Relaxed point defects in CaIn2O4 (P-6)

Each is one defect in a periodic cell, named by the atoms that it adds and removes. Nearby atoms may have rearranged, and its site needn't be the most stable one. Unless it was free, the lattice is the bulk crystal's, which may come from another functional.

O in place of one Ca atom (Ca8In18O37, charge -4), loosely relaxed in r2SCAN:
63
Lattice="0 0 -9.7436 4.8767 -8.4467 0 -4.8767 -8.4467 0" pbc="T T T"
O 0.418 -14.372 -9.727
Ca 0.022 -11.159 -9.733
O -2.464 -10.302 -9.719
O 1.827 -9.603 -9.717
O 0.283 -7.259 -9.742
O -1.669 -4.991 -9.707
O 1.349 -4.511 -9.697
Ca 0.029 -16.784 -8.205
In 1.719 -13.878 -8.128
O -1.212 -12.473 -8.089
In -3.132 -11.432 -8.091
In 1.404 -8.388 -8.082
O -2.593 -7.548 -8.145
O 2.95 -6.923 -8.148
Ca -0.037 -5.563 -8.131
O 1.631 -11.757 -8.049
O -0.438 -9.509 -8.037
O -0.344 -2.53 -8.034
O 0.404 -14.408 -6.525
In -1.655 -13.969 -6.514
In 3.133 -11.377 -6.506
Ca -0.008 -11.212 -6.48
O -2.84 -10.083 -6.486
O 2.404 -9.388 -6.487
In -1.52 -8.424 -6.501
O 0.344 -7.274 -6.509
O -1.671 -5.121 -6.517
O 1.327 -4.493 -6.536
In 1.655 -14.015 -4.87
O -1.284 -12.368 -4.872
O 1.599 -11.828 -4.856
O -2.343 -7.461 -4.871
O 2.735 -6.715 -4.879
Ca -0.008 -5.564 -4.88
O -0.429 -2.927 -4.885
O -0.331 -9.539 -4.832
In 1.529 -8.408 -4.837
In 1.66 -2.89 -4.85
In -1.679 -13.91 -3.268
In 3.123 -11.416 -3.271
O -1.709 -5.174 -3.262
O 1.342 -4.452 -3.268
O 0.38 -14.437 -3.201
Ca -0.011 -11.249 -3.243
O -3.056 -9.95 -3.212
O 2.637 -9.319 -3.203
In -1.486 -8.425 -3.248
O 0.391 -7.284 -3.227
Ca 0.004 -16.71 -2.286
O 1.622 -11.768 -1.695
O -0.403 -9.515 -1.717
O 2.887 -6.818 -1.652
O -0.383 -3.129 -1.701
O -1.265 -12.422 -1.65
In -3.183 -11.359 -1.612
In 1.475 -8.385 -1.619
O -2.554 -7.519 -1.636
Ca -0.022 -5.502 -1.625
In -3.144 -5.45 -1.583
O -0.375 -0.695 -0.394
In 3.345 -11.028 -0.053
In -1.633 -13.958 -0.012
In -1.533 -8.431 -0.02

O in place of one Ca atom (Ca8In18O37, charge +1, atomic moments summing to 0.9 μB), loosely relaxed in r2SCAN:
63
Lattice="0 0 -9.7436 4.8767 -8.4467 0 -4.8767 -8.4467 0" pbc="T T T"
O 0.535 -14.365 -9.722
In -1.57 -14.043 -9.696
Ca -0.016 -11.31 -9.702
In 3.16 -11.205 -9.691
O -2.937 -10.137 -9.724
O 2.522 -9.228 -9.718
Ca -4.788 -8.477 -9.663
In -1.518 -8.533 -9.701
O -1.252 -5 -9.624
O 1.07 -4.623 -9.641
O -0.01 -5.304 -8.941
O -1.377 -12.474 -8.164
O 1.711 -11.852 -8.167
O -0.37 -9.557 -8.135
In 1.455 -8.311 -8.085
O -2.772 -7.688 -8.147
O 3.172 -7.004 -8.097
O -0.381 -2.154 -8.101
In -3.088 -5.58 -8.02
In 1.608 -2.948 -8.015
O 0.367 -14.374 -6.489
Ca 0.018 -11.275 -6.475
O -2.942 -9.994 -6.472
O 2.47 -9.386 -6.519
Ca 4.791 -8.457 -6.516
In -1.507 -8.448 -6.497
In 3.163 -5.521 -6.475
In -1.679 -2.926 -6.483
O 0.375 -7.403 -6.443
O -1.727 -5.07 -6.421
O 1.328 -4.391 -6.405
Ca -0.012 -5.646 -5.07
In 1.658 -13.974 -4.862
In -3.193 -11.333 -4.854
In 1.488 -8.49 -4.879
O -2.654 -7.596 -4.869
O 3.085 -7.006 -4.867
O -0.398 -2.246 -4.853
O -1.288 -12.436 -4.805
O 1.65 -11.786 -4.808
O -0.4 -9.609 -4.832
In -1.492 -8.451 -3.269
Ca 4.787 -8.473 -3.314
O 0.392 -7.353 -3.282
In 3.153 -5.522 -3.261
O 0.351 -14.454 -3.247
Ca 0.012 -11.283 -3.226
O -2.986 -9.953 -3.243
O 2.531 -9.375 -3.233
O -1.656 -5.123 -3.227
O 1.247 -4.44 -3.232
In -1.678 -2.953 -3.243
Ca 0.013 -5.718 -1.799
In 1.656 -14.021 -1.704
In 1.532 -8.464 -1.656
In 1.649 -2.861 -1.689
O -0.352 -9.582 -1.595
O -2.553 -7.579 -1.573
O 3.027 -6.91 -1.611
O -0.402 -2.301 -1.592
O -1.42 -12.469 -1.514
O 1.724 -11.881 -1.523
O 0.339 -7.381 -0.12

O in place of one Ca atom (Ca8In18O37, charge -1, atomic moments summing to 0.9 μB), loosely relaxed in r2SCAN:
63
Lattice="0 0 -9.7436 4.8767 -8.4467 0 -4.8767 -8.4467 0" pbc="T T T"
O -1.239 -12.511 -8.171
O 1.62 -11.842 -8.109
O -0.392 -9.576 -8.057
In 1.46 -8.434 -8.111
O -2.545 -7.554 -8.096
O 2.94 -6.892 -8.14
Ca 0.001 -5.647 -8.114
In 1.678 -2.94 -8.113
O -0.403 -2.382 -8.134
In -3.098 -5.515 -8.038
Ca -0.001 -0.005 -7.395
O 1.303 -4.435 -6.572
O 0.385 -14.524 -6.523
In -1.689 -13.951 -6.515
In 3.173 -11.373 -6.505
Ca -0.003 -11.284 -6.496
O -3 -9.965 -6.512
O 2.616 -9.317 -6.513
In -1.456 -8.471 -6.489
O 0.401 -7.324 -6.535
O -1.625 -5.095 -6.529
O -1.311 -12.383 -4.877
O 1.617 -11.861 -4.875
O -0.296 -9.584 -4.875
In 1.559 -8.43 -4.875
O -2.204 -7.393 -4.875
O 2.672 -6.671 -4.876
In -3.204 -5.581 -4.876
Ca 0.021 -5.62 -4.876
In 1.659 -2.873 -4.876
O -0.416 -2.833 -4.876
Ca -0.003 -11.284 -3.256
In -1.459 -8.471 -3.261
O 0.384 -14.523 -3.229
In -1.69 -13.948 -3.238
In 3.174 -11.373 -3.246
O -3.002 -9.966 -3.239
O 2.619 -9.315 -3.238
O 0.398 -7.324 -3.217
O -1.624 -5.095 -3.221
O 1.302 -4.432 -3.181
Ca 4.868 -8.451 -2.353
O -0.394 -9.575 -1.695
O -2.552 -7.556 -1.651
In -3.098 -5.515 -1.713
O -1.239 -12.508 -1.581
O 1.621 -11.843 -1.644
In 1.458 -8.433 -1.641
O 2.932 -6.885 -1.614
Ca 0.005 -5.645 -1.637
In 1.678 -2.938 -1.637
O -0.403 -2.381 -1.616
O 0.22 -16.062 -0.002
O 0.392 -14.702 -0.003
In 3.183 -11.336 -0.004
Ca -0.022 -11.157 -0.004
O -2.629 -10.221 -0.003
O 2.146 -9.529 -0.005
In -1.542 -8.439 -0.003
O 0.307 -7.315 -0.003
In 3.062 -5.516 -0.004
O -1.719 -5.102 -0.004
O 1.209 -4.466 -0.004

O in place of one Ca atom (Ca8In18O37, charge -3, atomic moments summing to 0.8 μB), loosely relaxed in r2SCAN:
63
Lattice="0 0 -9.7436 4.8767 -8.4467 0 -4.8767 -8.4467 0" pbc="T T T"
O -1.638 -5.012 -9.735
O 1.345 -4.527 -9.732
O -1.257 -12.438 -8.082
O 1.646 -11.762 -8.053
O -0.421 -9.557 -8.085
In 1.427 -8.419 -8.113
O -2.6 -7.55 -8.135
O 2.949 -6.912 -8.136
Ca -0.013 -5.598 -8.138
In -3.153 -5.469 -8.126
In 1.718 -2.982 -8.113
O -0.369 -2.564 -8.062
Ca 0.004 -0.012 -7.627
O 0.383 -14.482 -6.538
In -1.679 -13.954 -6.518
In 3.137 -11.396 -6.494
Ca -0.014 -11.247 -6.5
O -2.975 -9.999 -6.524
O 2.57 -9.324 -6.531
In -1.5 -8.448 -6.517
O 0.359 -7.312 -6.537
O -1.665 -5.131 -6.518
O 1.297 -4.479 -6.528
O -1.305 -12.364 -4.883
O 1.594 -11.843 -4.882
O -0.311 -9.555 -4.873
In 1.56 -8.433 -4.873
O -2.325 -7.47 -4.885
O 2.713 -6.708 -4.886
In -3.216 -5.59 -4.886
Ca 0.007 -5.622 -4.886
In 1.639 -2.882 -4.879
O -0.439 -2.789 -4.882
In -1.688 -13.932 -3.266
In 3.131 -11.406 -3.274
Ca -0.013 -11.251 -3.263
In -1.486 -8.441 -3.255
O -1.679 -5.145 -3.266
O 1.306 -4.464 -3.267
O 0.376 -14.489 -3.23
O -3.025 -9.963 -3.235
O 2.62 -9.312 -3.214
O 0.373 -7.304 -3.228
Ca 0.015 -16.798 -2.324
O -1.271 -12.426 -1.683
O 1.635 -11.766 -1.717
O -0.421 -9.556 -1.688
O -0.375 -2.837 -1.68
In -3.151 -11.4 -1.649
In 1.435 -8.402 -1.643
O -2.577 -7.53 -1.646
O 2.928 -6.876 -1.647
In -3.146 -5.465 -1.635
Ca -0.017 -5.525 -1.631
O 4.635 -8.842 -0.12
In -1.644 -14.003 -0.012
O 0.426 -14.004 -0.013
Ca 0.051 -11.26 -0.011
In 3.27 -11.214 -0.004
O -2.689 -10.208 -0.004
O 2.007 -9.57 -0.012
In -1.563 -8.449 -0.019
O 0.284 -7.293 -0.017

O in place of one In atom (Ca9In17O37, charge +1), loosely relaxed in r2SCAN:
63
Lattice="0 0 -9.7436 4.8767 -8.4467 0 -4.8767 -8.4467 0" pbc="T T T"
O 0.231 -14.622 -9.688
O -2.876 -10.05 -9.741
O 2.475 -9.404 -9.731
O 0.398 -7.31 -9.728
O -1.839 -5.22 -9.741
O 0.791 -4.183 -9.737
O -1.164 -14.633 -9.546
O 3.418 -7.019 -8.487
In 1.422 -8.522 -8.159
O 1.674 -11.811 -8.107
O -0.406 -9.585 -8.139
O -2.692 -7.623 -8.096
Ca -0.01 -5.616 -8.138
In 1.655 -2.96 -8.138
O -0.397 -2.105 -8.106
O -1.316 -12.422 -7.99
In -3.161 -5.539 -8.012
Ca -4.669 -8.577 -6.561
O 0.392 -7.314 -6.596
O 0.345 -14.499 -6.473
In 3.188 -11.277 -6.502
Ca -0.019 -11.21 -6.484
O -2.858 -10.056 -6.499
O 2.636 -9.151 -6.549
In -1.47 -8.447 -6.498
O -1.639 -5.071 -6.477
O 1.21 -4.42 -6.505
In -1.672 -13.797 -6.432
O 1.705 -11.735 -4.888
O -0.316 -9.49 -4.879
In 1.53 -8.385 -4.901
O -2.648 -7.61 -4.879
O 2.676 -6.62 -4.853
Ca 0.09 -5.649 -4.864
In -3.153 -5.51 -4.88
O -0.373 -2.199 -4.89
O -1.283 -12.353 -4.848
In 1.673 -2.898 -4.847
O 0.391 -14.414 -3.291
In 3.209 -11.317 -3.26
O 2.585 -9.25 -3.29
O -1.623 -5.066 -3.266
Ca 0.002 -11.231 -3.247
O -2.909 -10.01 -3.23
Ca -4.761 -8.485 -3.189
In -1.484 -8.453 -3.24
O 0.354 -7.314 -3.182
O 1.214 -4.423 -3.218
In -1.686 -13.909 -3.123
O -1.314 -12.375 -1.728
O 3.259 -7.227 -1.702
In -3.157 -5.529 -1.722
O 1.683 -11.812 -1.62
O -0.369 -9.551 -1.6
In 1.485 -8.471 -1.62
O -2.742 -7.622 -1.625
Ca 0.005 -5.624 -1.597
In 1.657 -2.952 -1.603
O -0.415 -2.122 -1.648
Ca -0.05 -0.353 -0.063
Ca -0.154 -11.414 -0.003
In -1.516 -8.45 -0.001
In -1.65 -2.999 -0.002

O in place of one In atom (Ca9In17O37, charge -1), loosely relaxed in r2SCAN:
63
Lattice="0 0 -9.7436 4.8767 -8.4467 0 -4.8767 -8.4467 0" pbc="T T T"
In 3.21 -11.325 -9.735
O 2.434 -9.343 -9.732
O 0.96 -4.224 -9.74
Ca -0.167 -11.286 -9.609
O -2.742 -7.582 -8.206
O 1.674 -11.796 -8.123
O -0.381 -9.481 -8.071
In 1.484 -8.412 -8.092
Ca 0.05 -5.593 -8.147
In -3.143 -5.483 -8.1
In 1.666 -2.912 -8.09
O -0.411 -2.224 -8.075
O 3.215 -7.174 -7.962
O -1.293 -12.246 -7.783
In -1.633 -13.944 -6.599
Ca 4.692 -8.486 -6.601
O 0.448 -14.464 -6.533
O -3.036 -9.946 -6.456
O 2.364 -9.467 -6.461
In -1.542 -8.442 -6.521
O 0.353 -7.284 -6.496
O -1.603 -5.094 -6.524
In -1.666 -2.941 -6.478
Ca 0.088 -11.177 -6.427
O 1.267 -4.48 -6.445
O 3.097 -7.013 -4.969
O 1.69 -11.877 -4.86
In -3.139 -11.378 -4.869
O -0.411 -9.549 -4.852
In 1.459 -8.406 -4.886
O -2.459 -7.524 -4.853
In -3.181 -5.555 -4.9
Ca 0.004 -5.626 -4.861
O -1.26 -12.462 -4.769
O -0.372 -2.338 -4.833
O 0.462 -14.475 -3.276
O 2.308 -9.505 -3.321
In 3.231 -5.664 -3.307
Ca 0.094 -11.218 -3.246
O -2.917 -10.06 -3.211
Ca 4.777 -8.603 -3.185
In -1.492 -8.467 -3.222
O 0.395 -7.29 -3.237
O -1.561 -5.09 -3.22
O 1.36 -4.488 -3.168
In -1.692 -2.951 -3.243
O 3.256 -7.293 -1.92
O -0.368 -9.553 -1.652
In 1.491 -8.473 -1.66
In -3.094 -5.513 -1.714
O -0.439 -2.137 -1.664
O -1.15 -12.664 -1.636
O 1.683 -11.809 -1.609
O -2.694 -7.607 -1.593
Ca 0.069 -5.631 -1.573
In 1.559 -2.914 -1.582
O -1.121 -13.407 -0.377
O 0.211 -14.049 -0.16
O -2.462 -10.308 -0.013
In -1.516 -8.44 -0.006
Ca 4.307 -7.854 -0.041
O 0.374 -7.304 -0.007
O -1.723 -5.137 -0.003

O in place of one In atom (Ca9In17O37, charge -3), loosely relaxed in r2SCAN:
63
Lattice="0 0 -9.7436 4.8767 -8.4467 0 -4.8767 -8.4467 0" pbc="T T T"
O -2.572 -7.609 -8.165
Ca 0.144 -5.672 -8.174
O 1.723 -11.789 -8.127
In 1.498 -8.52 -8.102
In -3.077 -5.529 -8.135
O -0.361 -2.257 -8.065
In -3.16 -11.306 -8.023
O -0.351 -9.591 -8.046
O -1.307 -12.312 -7.808
O 3.19 -7.231 -7.82
Ca 4.665 -8.585 -6.622
O -1.569 -5.118 -6.563
O 0.49 -14.53 -6.512
In -1.622 -13.973 -6.543
Ca 0.117 -11.231 -6.473
In -1.456 -8.468 -6.528
O 0.45 -7.324 -6.523
O 1.253 -4.476 -6.462
In -1.645 -3.004 -6.503
O -3.024 -9.903 -6.409
O 2.402 -9.511 -6.44
O -1.258 -12.458 -4.873
O 1.719 -11.918 -4.874
O -0.345 -9.569 -4.875
In 1.517 -8.407 -4.873
O -2.081 -7.343 -4.874
O 3.117 -6.982 -4.872
Ca -0.055 -5.716 -4.874
In -3.186 -5.584 -4.873
In 1.708 -2.96 -4.873
O -0.389 -2.336 -4.874
Ca 0.118 -11.228 -3.275
O -3.025 -9.903 -3.336
O 2.401 -9.511 -3.307
O 1.252 -4.475 -3.284
O 0.49 -14.534 -3.234
In -1.622 -13.972 -3.201
In -1.456 -8.468 -3.221
O 0.45 -7.323 -3.223
O -1.57 -5.117 -3.187
In -1.645 -3.004 -3.244
Ca 4.662 -8.584 -3.13
O -1.306 -12.309 -1.941
O 3.191 -7.231 -1.927
In -3.161 -11.307 -1.722
O -0.351 -9.588 -1.702
O -0.362 -2.258 -1.682
O 1.723 -11.79 -1.622
In 1.498 -8.518 -1.644
O -2.565 -7.605 -1.583
Ca 0.139 -5.672 -1.574
In -3.077 -5.528 -1.613
O 0.467 -14.002 -0.002
Ca -0.272 -11.72 -0.002
In 3.218 -11.304 -0.002
O -2.491 -10.327 -0.001
O 2.579 -9.283 -0.002
In -1.468 -8.546 -0.002
O 0.351 -7.461 -0.001
Ca 4.197 -7.404 -0.002
O 1.842 -5.34 -0.01
O -1.54 -5.077 0
O 0.992 -4.111 0

O in place of one In atom (Ca9In17O37, charge -5), loosely relaxed in r2SCAN:
63
Lattice="0 0 -9.7436 4.8767 -8.4467 0 -4.8767 -8.4467 0" pbc="T T T"
Ca -0.127 -11.57 -9.715
O -2.441 -10.395 -9.729
Ca 3.487 -6.662 -9.688
O 2.078 -5.506 -8.572
O 1.919 -11.819 -8.217
O -0.262 -9.548 -8.17
Ca -0.007 -5.691 -8.199
In -3.11 -5.536 -8.158
In 1.747 -3.198 -8.167
In 1.608 -8.514 -8.094
O -2.572 -7.662 -8.113
O -0.272 -2.191 -7.987
O -1.089 -12.241 -7.79
O 3.462 -7.594 -7.641
Ca -4.478 -8.584 -6.938
In 3.207 -5.561 -6.724
O -2.773 -10.102 -6.561
O 0.482 -14.421 -6.516
In -1.367 -8.548 -6.541
O 0.393 -7.341 -6.55
O -1.577 -5.136 -6.49
In -1.562 -2.962 -6.502
Ca 0.214 -11.22 -6.427
O 2.084 -9.702 -6.417
O 1.178 -4.358 -6.375
O 2.615 -6.616 -4.952
In -3.132 -11.358 -4.906
In 1.53 -8.412 -4.895
O -2.498 -7.63 -4.949
Ca 0.136 -5.682 -4.892
In -3.11 -5.612 -4.891
O -0.356 -2.249 -4.885
O -1.219 -12.388 -4.827
O 1.753 -11.939 -4.817
O -0.35 -9.57 -4.839
O 0.462 -14.496 -3.27
In -1.643 -13.891 -3.291
O -2.932 -10.004 -3.295
O 2.329 -9.518 -3.344
In -1.473 -8.491 -3.272
In -1.608 -2.974 -3.283
Ca 0.119 -11.268 -3.234
O 0.343 -7.344 -3.249
O -1.57 -5.171 -3.246
O 1.211 -4.428 -3.239
Ca -4.837 -8.503 -2.892
O 3.092 -7.161 -2.05
O -1.321 -12.403 -1.803
O -0.372 -2.032 -1.826
O -0.356 -9.613 -1.686
In 1.493 -8.546 -1.687
O -2.674 -7.708 -1.658
In 1.652 -2.911 -1.669
O 1.834 -11.814 -1.619
Ca 0.033 -5.674 -1.615
In -3.124 -5.565 -1.62
O 0.473 -3.951 -0.179
O 2.573 -9.276 -0.055
O 0.416 -7.401 -0.096
O 0.422 -13.948 -0.012
In -1.479 -8.533 -0.027
O -1.67 -5.434 -0.047
In -1.421 -2.794 -0.031

O in place of one In atom (Ca9In17O37, charge -2, atomic moments summing to 0.9 μB), loosely relaxed in r2SCAN:
63
Lattice="0 0 -9.7436 4.8767 -8.4467 0 -4.8767 -8.4467 0" pbc="T T T"
O -2.499 -7.568 -8.175
O 1.701 -11.787 -8.124
O -0.348 -9.567 -8.086
In 1.519 -8.492 -8.101
Ca 0.043 -5.672 -8.089
In -3.103 -5.518 -8.132
O -0.354 -2.335 -8.079
In -3.159 -11.283 -7.983
O -1.329 -12.326 -7.841
O 3.223 -7.227 -7.844
Ca 4.644 -8.56 -6.58
O 0.484 -14.535 -6.51
In -1.624 -13.981 -6.543
Ca 0.099 -11.229 -6.478
In -1.453 -8.457 -6.52
O 0.457 -7.324 -6.52
O -1.593 -5.111 -6.548
O 1.247 -4.48 -6.466
In -1.662 -2.997 -6.498
O -3.03 -9.88 -6.401
O 2.406 -9.502 -6.449
O -1.278 -12.456 -4.873
O 1.698 -11.905 -4.874
O -0.35 -9.567 -4.874
In 1.516 -8.416 -4.874
O -2.076 -7.329 -4.873
O 3.135 -7.006 -4.872
Ca -0.063 -5.715 -4.873
In -3.196 -5.576 -4.873
In 1.689 -2.955 -4.873
O -0.397 -2.328 -4.874
Ca 0.1 -11.228 -3.268
O -3.031 -9.879 -3.344
O 2.405 -9.503 -3.298
O 1.247 -4.479 -3.28
O 0.484 -14.536 -3.237
In -1.625 -13.98 -3.203
Ca 4.64 -8.558 -3.172
In -1.454 -8.457 -3.226
O 0.457 -7.323 -3.226
O -1.593 -5.11 -3.201
In -1.662 -2.997 -3.25
O -1.33 -12.325 -1.906
O 3.223 -7.227 -1.904
In -3.161 -11.283 -1.763
O -0.348 -9.566 -1.661
Ca 0.04 -5.673 -1.658
O -0.355 -2.334 -1.667
O 1.702 -11.788 -1.623
In 1.518 -8.491 -1.645
O -2.493 -7.563 -1.571
In -3.104 -5.518 -1.616
O 0.457 -14.02 -0.003
Ca -0.243 -11.699 -0.001
In 3.186 -11.296 -0.001
O -2.57 -10.33 -0.001
O 2.578 -9.279 -0.002
In -1.449 -8.555 -0.001
Ca 4.284 -7.499 -0.002
O 0.403 -7.359 0
O 1.907 -5.447 -0.014
O -1.505 -5.033 -0.001
O 1.135 -4.293 -0.002

O in place of one In atom (Ca9In17O37, charge -4, atomic moments summing to 0.9 μB), loosely relaxed in r2SCAN:
63
Lattice="0 0 -9.7436 4.8767 -8.4467 0 -4.8767 -8.4467 0" pbc="T T T"
Ca 0.054 -11.448 -9.713
O -2.513 -10.332 -9.705
O 1.828 -5.253 -8.629
O 1.817 -11.83 -8.082
O -0.281 -9.574 -8.106
In 1.609 -8.482 -8.142
O -2.471 -7.578 -8.125
Ca -0.143 -5.774 -8.135
In -3.145 -5.515 -8.092
In 1.755 -3.119 -8.105
O -0.296 -2.298 -8.054
O 3.361 -7.317 -8.001
O -1.081 -12.336 -7.855
Ca -4.627 -8.522 -7.276
In -1.67 -13.998 -6.658
O 0.46 -14.578 -6.494
O -2.905 -10.012 -6.521
O 2.309 -9.567 -6.461
In -1.378 -8.546 -6.516
O 0.448 -7.351 -6.546
O -1.599 -5.13 -6.471
In -1.581 -2.973 -6.482
Ca 0.195 -11.223 -6.446
O 1.242 -4.412 -6.323
O 2.807 -6.755 -4.962
In -3.166 -11.372 -4.881
In 1.549 -8.439 -4.893
O -2.167 -7.458 -4.898
Ca 0.038 -5.722 -4.869
In -3.162 -5.62 -4.876
O -1.232 -12.423 -4.835
O 1.697 -11.937 -4.831
O -0.313 -9.611 -4.845
O -0.377 -2.408 -4.833
O 0.45 -14.584 -3.257
In -1.654 -13.959 -3.309
O -2.959 -9.971 -3.285
O 2.48 -9.469 -3.331
In -1.664 -3.014 -3.256
Ca 0.057 -11.33 -3.24
In -1.419 -8.51 -3.245
O 0.437 -7.373 -3.237
O -1.572 -5.167 -3.229
O 1.26 -4.478 -3.236
Ca 4.737 -8.584 -2.887
O 3.103 -7.177 -1.936
O -1.31 -12.509 -1.708
O 1.729 -11.854 -1.699
In -3.164 -11.358 -1.676
O -0.346 -9.656 -1.686
In 1.524 -8.571 -1.667
O -0.38 -2.18 -1.731
O -2.445 -7.605 -1.613
Ca 0.017 -5.722 -1.64
In -3.107 -5.576 -1.641
O 0.698 -4.081 -0.235
O 0.43 -7.398 -0.065
Ca 3.367 -5.982 -0.137
O 0.526 -13.961 -0.003
O 2.252 -9.622 -0.03
In -1.435 -8.561 -0.001
O -1.634 -5.155 -0.026
In -1.477 -2.943 -0.013

O in place of one In atom (Ca9In17O37, charge +2, atomic moments summing to 0.8 μB), loosely relaxed in r2SCAN:
63
Lattice="0 0 -9.7436 4.8767 -8.4467 0 -4.8767 -8.4467 0" pbc="T T T"
Ca -0.226 -11.39 -9.725
In 3.027 -11.431 -9.727
O 2.482 -9.352 -9.742
In -1.536 -8.423 -9.735
O 0.415 -7.277 -9.728
O -1.777 -5.184 -9.736
O 1.069 -4.305 -9.728
O 0.191 -14.688 -9.645
O -1.15 -14.619 -9.284
O 3.481 -7.098 -8.311
O -0.411 -2.365 -8.204
O 1.597 -11.813 -8.109
In -3.179 -11.332 -8.071
O -0.433 -9.557 -8.12
In 1.412 -8.512 -8.15
O -2.627 -7.567 -8.074
Ca -0.026 -5.605 -8.087
O -1.328 -12.379 -7.953
In -3.151 -5.512 -8.03
Ca -4.693 -8.39 -6.701
O 2.635 -9.202 -6.576
O 0.422 -7.303 -6.557
O 0.368 -14.423 -6.484
In 3.207 -11.286 -6.494
Ca 0.004 -11.202 -6.46
O -2.963 -9.96 -6.477
In -1.471 -8.436 -6.466
O -1.636 -5.041 -6.474
O 1.234 -4.432 -6.481
In -1.671 -13.788 -6.398
In 1.727 -13.899 -4.886
O 1.694 -11.705 -4.869
O -0.33 -9.473 -4.862
In 1.55 -8.388 -4.9
O -2.674 -7.567 -4.857
O 2.936 -6.785 -4.884
Ca 0.051 -5.634 -4.86
In 1.652 -2.874 -4.853
O -0.396 -2.259 -4.867
O -1.311 -12.332 -4.83
Ca -4.711 -8.275 -3.474
O 0.394 -14.311 -3.289
O -1.639 -5.067 -3.261
In -1.665 -2.892 -3.253
In -1.696 -13.932 -3.166
Ca -0.009 -11.251 -3.233
O -2.976 -9.953 -3.242
O 2.556 -9.289 -3.239
In -1.481 -8.435 -3.23
O 0.392 -7.295 -3.195
O 1.25 -4.462 -3.232
O 3.375 -7.44 -1.977
O -1.337 -12.428 -1.696
In -3.166 -11.358 -1.671
In -3.176 -5.511 -1.703
O 1.593 -11.825 -1.596
O -0.418 -9.533 -1.596
In 1.441 -8.451 -1.605
O -2.73 -7.579 -1.619
Ca -0.042 -5.587 -1.634
O -0.426 -2.466 -1.546
Ca -0.098 -0.432 -0.284
O -2.907 -10.049 -0.007

Ca in place of one O atom (Ca10In18O35, charge +2), loosely relaxed in r2SCAN:
63
Lattice="0 0 -9.7436 4.8767 -8.4467 0 -4.8767 -8.4467 0" pbc="T T T"
O 0.502 -14.757 -9.686
In -1.564 -13.944 -9.715
Ca 0.116 -11.168 -9.739
O -3.075 -9.796 -9.661
In -1.451 -8.33 -9.725
O 1.356 -4.394 -9.718
In -1.677 -2.992 -9.725
O -1.206 -12.433 -8.12
O 1.706 -11.913 -8.122
In -3.16 -11.364 -8.123
O -0.37 -9.537 -8.123
Ca -4.102 -8.375 -8.122
In 1.487 -8.413 -8.12
O 3.152 -7.062 -8.121
In -3.011 -5.592 -8.121
Ca 0.096 -5.62 -8.121
O -0.41 -2.215 -8.122
O 0.504 -14.755 -6.555
O -3.079 -9.797 -6.584
In -1.564 -13.944 -6.527
Ca 0.116 -11.166 -6.503
O 2.286 -9.489 -6.457
In -1.45 -8.331 -6.52
O 0.444 -7.264 -6.479
O -1.563 -5.123 -6.484
O 1.357 -4.394 -6.526
In -1.676 -2.991 -6.518
Ca 4.216 -8.623 -5.821
O -1.232 -12.425 -4.934
O 1.698 -11.822 -4.878
In -3.13 -11.309 -4.915
O -0.393 -9.537 -4.894
O 3.017 -6.906 -4.903
In -3.116 -5.518 -4.89
Ca 0.085 -5.543 -4.861
O -0.363 -2.33 -4.909
In 1.424 -8.395 -4.833
O -2.572 -7.582 -4.775
O -2.825 -10.034 -3.25
O 0.42 -7.256 -3.25
O 1.359 -4.395 -3.25
O 0.426 -14.317 -3.25
In -1.668 -13.94 -3.249
Ca 0.031 -11.335 -3.248
O 2.615 -9.268 -3.25
In -1.343 -8.472 -3.25
Ca -4.204 -8.176 -3.248
O -1.575 -5.059 -3.249
In -1.661 -2.887 -3.249
In 1.424 -8.395 -1.667
O -2.571 -7.584 -1.725
O -1.232 -12.424 -1.565
O 1.698 -11.823 -1.62
In -3.129 -11.308 -1.585
O -0.392 -9.538 -1.607
O 3.015 -6.905 -1.595
In -3.117 -5.519 -1.609
Ca 0.085 -5.543 -1.638
O -0.363 -2.329 -1.589
Ca 4.218 -8.624 -0.683
O 2.286 -9.489 -0.041
O 0.445 -7.266 -0.02
O -1.561 -5.123 -0.016

Ca in place of one O atom (Ca10In18O35, charge +4), loosely relaxed in r2SCAN:
63
Lattice="0 0 -9.7436 4.8767 -8.4467 0 -4.8767 -8.4467 0" pbc="T T T"
O -2.842 -10.076 -9.733
O -1.585 -5.091 -9.703
O 0.284 -14.187 -9.627
O 1.447 -4.405 -9.642
Ca -0.531 -12.819 -8.123
O 1.493 -11.9 -8.123
O -0.429 -9.607 -8.122
In 1.49 -8.433 -8.12
O -2.809 -7.738 -8.121
O 2.815 -6.664 -8.119
In -2.933 -5.655 -8.122
Ca 0.182 -5.653 -8.121
In 1.462 -2.799 -8.122
O -0.492 -2.088 -8.12
O 0.284 -14.184 -6.617
O 1.449 -4.404 -6.602
In 3.171 -11.373 -6.486
O -2.845 -10.075 -6.511
O 2.232 -9.477 -6.472
In -1.479 -8.429 -6.495
O 0.397 -7.287 -6.464
O -1.586 -5.092 -6.54
Ca -4.647 -8.571 -6.426
Ca 0.232 -10.932 -6.256
In 3.022 -5.791 -6.195
O -2.798 -7.613 -4.984
In 1.636 -13.965 -4.893
O -1.263 -12.458 -4.928
O -0.357 -2.338 -4.928
O 1.706 -11.829 -4.842
In -3.139 -11.341 -4.846
O -0.471 -9.47 -4.789
In 1.443 -8.424 -4.802
Ca -0.051 -5.564 -4.847
O 3.194 -7.17 -4.736
Ca 4.702 -8.445 -3.252
O 0.402 -14.418 -3.25
In -1.613 -13.922 -3.249
Ca 0.028 -11.235 -3.249
O -3.017 -9.968 -3.249
O 2.421 -9.447 -3.25
In -1.626 -8.363 -3.25
O 0.33 -7.258 -3.249
O -1.663 -5.14 -3.25
O 1.351 -4.488 -3.249
In -1.657 -2.949 -3.249
O 3.196 -7.172 -1.765
O 1.707 -11.828 -1.658
In -3.139 -11.343 -1.653
O -0.471 -9.469 -1.711
In 1.444 -8.424 -1.697
Ca -0.052 -5.565 -1.653
In 1.635 -13.964 -1.607
O -1.263 -12.46 -1.568
O -0.356 -2.334 -1.569
O -2.797 -7.612 -1.514
In 3.019 -5.796 -0.301
Ca 0.231 -10.93 -0.243
Ca -4.646 -8.572 -0.079
In 3.171 -11.371 -0.012
O 2.233 -9.476 -0.026
In -1.479 -8.428 -0.005
O 0.399 -7.287 -0.033
